Relaxed structures: Im-3m Mo(110) on Pnma SrZnO2(100)

11 cells of Mo(110) on 2 of SrZnO2(100), with [3-3-1] along [010]; the film is strained by +1.3% and −3.4% in the plane and +0.7% along its normal. The learned potential PET-MAD placed the film on the substrate, for up to three pairs of terminations. DFT then relaxed up to 6 Å on each side of the interface, with the rest of the substrate held and the rest of the film rigid, and the same atoms of each slab alone.

The interface (Mo66O56Sr28Zn28), relaxed in r2SCAN+rVV10:
178
Lattice="6.6658 0 0 0 11.318 0 0 0 48" pbc="T T F"
O 0.835 5.927 6.991
O 4.168 5.927 6.991
Zn 2.503 6.968 7.084
Zn 5.836 6.968 7.084
Sr 2.502 4.058 7.652
Sr 5.835 4.058 7.652
O 2.496 8.292 8.357
O 5.829 8.292 8.357
O 0.835 2.784 8.758
O 4.168 2.784 8.758
Zn 2.501 9.787 9.548
Zn 5.834 9.787 9.548
Sr 0.833 7.146 9.787
Sr 4.165 7.146 9.787
O 2.5 5.163 9.926
O 5.833 5.163 9.926
O 0.834 10.802 9.978
O 4.167 10.802 9.978
Sr 2.5 1.43 10.236
Sr 5.833 1.43 10.236
Zn 0.834 4.127 10.258
Zn 4.167 4.127 10.258
O 2.498 8.424 11.171
O 5.83 8.424 11.171
O 0.832 2.89 11.714
O 4.165 2.89 11.714
Sr 0.833 9.835 12.496
Sr 4.165 9.835 12.496
Zn 2.5 7.133 12.608
Zn 5.833 7.133 12.608
O 2.5 0.456 12.814
O 5.833 0.456 12.814
O 0.833 6.115 12.928
O 4.166 6.115 12.928
Zn 0.833 1.474 13.134
Zn 4.166 1.474 13.134
Sr 2.5 4.171 13.207
Sr 5.833 4.171 13.207
O 2.5 8.575 14.029
O 5.833 8.575 14.029
O 0.833 2.743 14.609
O 4.166 2.743 14.609
Sr 0.833 7.147 15.431
Sr 4.166 7.147 15.431
Zn 2.5 9.844 15.503
Zn 5.833 9.844 15.503
O 2.5 5.202 15.71
O 5.833 5.202 15.71
O 0.833 10.861 15.824
O 4.166 10.861 15.824
Zn 0.833 4.185 16.03
Zn 4.166 4.185 16.03
Sr 2.5 1.488 16.102
Sr 5.833 1.488 16.102
O 2.5 8.402 16.925
O 5.833 8.402 16.925
O 0.833 2.916 17.504
O 4.166 2.916 17.504
Sr 0.833 9.83 18.326
Sr 4.166 9.83 18.326
Zn 2.5 7.133 18.399
Zn 5.833 7.133 18.399
O 2.5 0.456 18.605
O 5.833 0.456 18.605
O 0.833 6.115 18.719
O 4.166 6.115 18.719
Zn 0.833 1.474 18.925
Zn 4.166 1.474 18.925
Sr 2.5 4.171 18.998
Sr 5.833 4.171 18.998
O 2.5 8.575 19.82
O 5.833 8.575 19.82
O 0.833 2.743 20.4
O 4.166 2.743 20.4
Sr 0.833 7.147 21.222
Sr 4.166 7.147 21.222
Zn 2.5 9.844 21.294
Zn 5.833 9.844 21.294
O 2.5 5.202 21.501
O 5.833 5.202 21.501
O 0.833 10.861 21.615
O 4.166 10.861 21.615
Zn 0.821 4.18 21.811
Zn 4.18 4.177 21.813
Sr 2.5 1.484 21.895
Sr 5.834 1.494 21.914
O 2.499 8.39 22.698
O 5.832 8.384 22.703
O 0.82 2.935 23.289
O 4.189 2.936 23.307
Sr 0.825 9.871 24.112
Sr 4.159 9.866 24.13
Zn 5.816 7.149 24.188
Zn 2.497 7.167 24.187
O 2.498 0.492 24.332
O 5.838 0.495 24.358
O 0.835 6.127 24.608
O 4.151 6.112 24.63
Zn 0.836 1.49 24.744
Sr 2.516 4.152 24.664
Zn 4.164 1.48 24.75
Sr 5.837 4.17 24.938
O 2.502 8.593 25.581
O 5.785 8.583 25.584
O 0.919 2.912 26.06
O 4.136 2.814 26.165
Sr 4.144 7.443 26.831
Sr 0.803 7.513 26.781
Zn 1.48 2.579 27.736
O 5.905 5.722 27.654
Zn 4.393 2.099 27.83
O 2.25 6.389 28.643
Mo 5.985 5.659 29.456
Mo 2.473 1.594 29.947
Mo 1.801 4.695 29.904
Mo 4.864 0.508 29.959
Mo 0.013 2.626 29.973
Mo 4.258 3.642 30.041
Mo 1.235 7.696 30.016
Mo 5.516 8.743 30.038
Mo 3.071 9.825 30.024
Mo 0.636 10.802 30.002
Mo 3.719 6.731 30.059
Mo 0.351 1.046 32.148
Mo 2.778 0.001 32.171
Mo 4.577 2.081 32.152
Mo 2.142 3.091 32.172
Mo 6.412 4.128 32.166
Mo 4.003 5.174 32.16
Mo 1.522 6.173 32.158
Mo 5.819 7.221 32.192
Mo 3.357 8.252 32.171
Mo 0.941 9.293 32.193
Mo 5.195 10.303 32.199
Mo 4.89 0.532 34.411
Mo 2.465 1.57 34.406
Mo 0.034 2.59 34.406
Mo 4.286 3.619 34.418
Mo 1.867 4.642 34.403
Mo 6.103 5.67 34.408
Mo 3.669 6.705 34.41
Mo 1.259 7.738 34.427
Mo 5.49 8.759 34.415
Mo 3.072 9.799 34.424
Mo 0.651 10.83 34.412
Mo 2.767 0.019 36.666
Mo 0.343 1.048 36.666
Mo 4.585 2.077 36.666
Mo 2.161 3.106 36.666
Mo 6.403 4.135 36.666
Mo 3.979 5.163 36.666
Mo 1.555 6.192 36.666
Mo 5.797 7.221 36.666
Mo 3.373 8.25 36.666
Mo 0.949 9.279 36.666
Mo 5.191 10.308 36.666
Mo 4.891 0.53 38.904
Mo 2.467 1.559 38.904
Mo 0.043 2.588 38.904
Mo 4.285 3.617 38.904
Mo 1.861 4.646 38.904
Mo 6.103 5.675 38.904
Mo 3.679 6.704 38.904
Mo 1.255 7.733 38.904
Mo 5.497 8.761 38.904
Mo 3.073 9.79 38.904
Mo 0.649 10.819 38.904
Mo 2.768 0.019 41.062
Mo 0.344 1.048 41.062
Mo 4.586 2.077 41.062
Mo 2.162 3.106 41.062
Mo 6.404 4.135 41.062
Mo 3.98 5.164 41.062
Mo 1.556 6.193 41.062
Mo 5.798 7.222 41.062
Mo 3.374 8.251 41.062
Mo 0.95 9.28 41.062
Mo 5.192 10.309 41.062

The strained slab of Im-3m Mo(110) alone (Mo66), relaxed in r2SCAN+rVV10:
66
Lattice="6.6658 0 0 0 11.318 0 0 0 25.6" pbc="T T F"
Mo 4.889 0.521 7.254
Mo 2.465 1.55 7.255
Mo 0.041 2.579 7.255
Mo 4.282 3.607 7.255
Mo 1.86 4.637 7.254
Mo 6.102 5.666 7.255
Mo 3.676 6.694 7.255
Mo 1.252 7.723 7.253
Mo 5.496 8.753 7.254
Mo 3.071 9.781 7.255
Mo 0.646 10.809 7.254
Mo 2.767 0.006 9.406
Mo 0.343 1.036 9.406
Mo 4.585 2.064 9.406
Mo 2.161 3.093 9.406
Mo 6.404 4.122 9.406
Mo 3.979 5.151 9.406
Mo 1.556 6.18 9.406
Mo 5.798 7.209 9.406
Mo 3.373 8.238 9.406
Mo 0.949 9.267 9.406
Mo 5.191 10.296 9.406
Mo 4.888 0.521 11.651
Mo 2.465 1.55 11.651
Mo 0.041 2.579 11.651
Mo 4.282 3.608 11.651
Mo 1.859 4.637 11.651
Mo 6.101 5.666 11.651
Mo 3.677 6.695 11.651
Mo 1.253 7.724 11.651
Mo 5.495 8.753 11.651
Mo 3.071 9.781 11.651
Mo 0.647 10.81 11.651
Mo 2.767 0.008 13.916
Mo 0.343 1.037 13.916
Mo 4.585 2.066 13.916
Mo 2.161 3.094 13.916
Mo 6.403 4.123 13.916
Mo 3.979 5.152 13.916
Mo 1.555 6.181 13.916
Mo 5.797 7.21 13.916
Mo 3.373 8.239 13.916
Mo 0.949 9.268 13.916
Mo 5.191 10.297 13.916
Mo 4.891 0.519 16.154
Mo 2.467 1.548 16.154
Mo 0.043 2.577 16.154
Mo 4.285 3.606 16.154
Mo 1.861 4.635 16.154
Mo 6.103 5.664 16.154
Mo 3.679 6.692 16.154
Mo 1.255 7.721 16.154
Mo 5.497 8.75 16.154
Mo 3.073 9.779 16.154
Mo 0.649 10.808 16.154
Mo 2.768 0.008 18.312
Mo 0.344 1.037 18.312
Mo 4.586 2.066 18.312
Mo 2.162 3.095 18.312
Mo 6.404 4.124 18.312
Mo 3.98 5.153 18.312
Mo 1.556 6.182 18.312
Mo 5.798 7.211 18.312
Mo 3.374 8.24 18.312
Mo 0.95 9.268 18.312
Mo 5.192 10.297 18.312

The interface (Mo66O56Sr28Zn28), relaxed in r2SCAN+rVV10:
178
Lattice="6.6658 0 0 0 11.318 0 0 0 48" pbc="T T F"
O 2.501 0.58 7.028
O 5.834 0.58 7.028
Sr 0.835 10.023 7.25
Sr 4.168 10.023 7.25
Zn 0.835 1.593 7.412
Zn 4.168 1.593 7.412
O 2.501 8.606 8.207
O 5.833 8.606 8.207
O 0.831 2.663 8.885
O 4.163 2.663 8.885
Sr 0.831 7.117 9.631
Sr 4.164 7.117 9.631
Zn 2.5 9.799 9.781
Zn 5.833 9.799 9.781
O 0.833 10.814 9.857
O 4.166 10.814 9.857
O 2.499 5.306 10.037
O 5.832 5.306 10.037
Zn 0.834 4.197 10.071
Zn 4.167 4.197 10.071
Sr 2.499 1.556 10.289
Sr 5.832 1.556 10.289
O 2.496 8.426 11.146
O 5.829 8.426 11.146
O 0.832 2.927 11.69
O 4.165 2.927 11.69
Zn 2.5 7.133 12.572
Zn 5.833 7.133 12.572
Sr 0.832 9.834 12.551
Sr 4.165 9.834 12.551
O 2.5 0.456 12.778
O 5.833 0.456 12.778
O 0.833 6.115 12.892
O 4.166 6.115 12.892
Zn 0.833 1.474 13.098
Zn 4.166 1.474 13.098
Sr 2.5 4.171 13.171
Sr 5.833 4.171 13.171
O 2.5 8.575 13.993
O 5.833 8.575 13.993
O 0.833 2.743 14.573
O 4.166 2.743 14.573
Sr 0.833 7.147 15.395
Sr 4.166 7.147 15.395
Zn 2.5 9.844 15.468
Zn 5.833 9.844 15.468
O 2.5 5.202 15.674
O 5.833 5.202 15.674
O 0.833 10.861 15.788
O 4.166 10.861 15.788
Zn 0.833 4.185 15.994
Zn 4.166 4.185 15.994
Sr 2.5 1.488 16.066
Sr 5.833 1.488 16.066
O 2.5 8.402 16.889
O 5.833 8.402 16.889
O 0.833 2.916 17.468
O 4.166 2.916 17.468
Sr 0.833 9.83 18.291
Sr 4.166 9.83 18.291
Zn 2.5 7.133 18.363
Zn 5.833 7.133 18.363
O 2.5 0.456 18.569
O 5.833 0.456 18.569
O 0.833 6.115 18.683
O 4.166 6.115 18.683
Zn 0.833 1.474 18.889
Zn 4.166 1.474 18.889
Sr 2.5 4.171 18.962
Sr 5.833 4.171 18.962
O 2.5 8.575 19.784
O 5.833 8.575 19.784
O 0.833 2.743 20.364
O 4.166 2.743 20.364
Sr 0.833 7.147 21.186
Sr 4.166 7.147 21.186
Zn 2.5 9.844 21.259
Zn 5.833 9.844 21.259
O 2.5 5.202 21.465
O 5.833 5.202 21.465
O 0.833 10.861 21.579
O 4.166 10.861 21.579
Sr 2.502 1.483 21.761
Sr 5.836 1.484 21.751
Zn 0.837 4.226 21.761
Zn 4.164 4.229 21.755
O 2.491 8.405 22.728
O 5.826 8.402 22.707
O 0.829 2.911 23.163
O 4.173 2.914 23.153
Sr 0.802 9.735 24.121
Sr 4.145 9.739 24.114
O 0.828 6.058 24.343
O 4.152 6.055 24.345
Zn 5.819 7.129 24.305
O 2.519 0.432 24.409
O 5.845 0.436 24.448
Zn 4.194 1.505 24.437
Zn 2.487 7.148 24.353
Zn 0.845 1.495 24.45
Sr 2.505 4.198 24.731
Sr 5.839 4.212 24.684
O 5.77 8.629 25.602
O 2.45 8.699 25.647
O 0.917 2.653 26.003
O 4.166 2.693 25.978
Sr 2.572 1.176 26.888
Sr 5.855 1.419 26.987
Zn 5.582 8.268 27.383
Zn 2.316 8.525 27.472
O 0.866 0.51 28.548
O 4.482 11.233 28.467
Mo 4.186 9.428 29.652
Mo 4.822 6.357 29.816
Mo 6.631 8.319 29.793
Mo 1.694 10.307 29.786
Mo 1.247 2.129 29.895
Mo 2.982 4.206 29.926
Mo 0.567 5.259 29.892
Mo 2.412 7.345 29.87
Mo 6.02 0.112 29.951
Mo 3.688 1.153 29.961
Mo 5.439 3.264 29.969
Mo 4.526 7.808 32.023
Mo 2.111 8.845 32.047
Mo 6.333 9.868 32.038
Mo 1.5 0.629 32.079
Mo 5.733 1.66 32.078
Mo 3.288 2.702 32.122
Mo 0.894 3.727 32.096
Mo 5.132 4.743 32.068
Mo 2.717 5.76 32.077
Mo 0.287 6.786 32.056
Mo 3.896 10.878 32.065
Mo 6.032 0.103 34.301
Mo 3.611 1.136 34.319
Mo 1.179 2.164 34.325
Mo 5.43 3.203 34.333
Mo 3.011 4.226 34.315
Mo 0.582 5.257 34.309
Mo 4.826 6.291 34.311
Mo 2.404 7.318 34.301
Mo 6.64 8.338 34.311
Mo 4.217 9.37 34.31
Mo 1.788 10.391 34.312
Mo 1.49 0.624 36.567
Mo 5.731 1.653 36.567
Mo 3.308 2.682 36.567
Mo 0.884 3.711 36.567
Mo 5.125 4.74 36.567
Mo 2.701 5.768 36.567
Mo 0.278 6.797 36.567
Mo 4.519 7.826 36.567
Mo 2.095 8.855 36.567
Mo 6.337 9.884 36.567
Mo 3.914 10.913 36.567
Mo 6.037 0.106 38.805
Mo 3.613 1.135 38.805
Mo 1.189 2.164 38.805
Mo 5.431 3.193 38.805
Mo 3.007 4.222 38.805
Mo 0.583 5.251 38.805
Mo 4.825 6.28 38.805
Mo 2.401 7.309 38.805
Mo 6.643 8.338 38.805
Mo 4.219 9.367 38.805
Mo 1.795 10.395 38.805
Mo 1.49 0.625 40.964
Mo 5.732 1.653 40.964
Mo 3.308 2.682 40.964
Mo 0.884 3.711 40.964
Mo 5.126 4.74 40.964
Mo 2.702 5.769 40.964
Mo 0.278 6.798 40.964
Mo 4.52 7.827 40.964
Mo 2.096 8.856 40.964
Mo 6.338 9.885 40.964
Mo 3.914 10.914 40.964
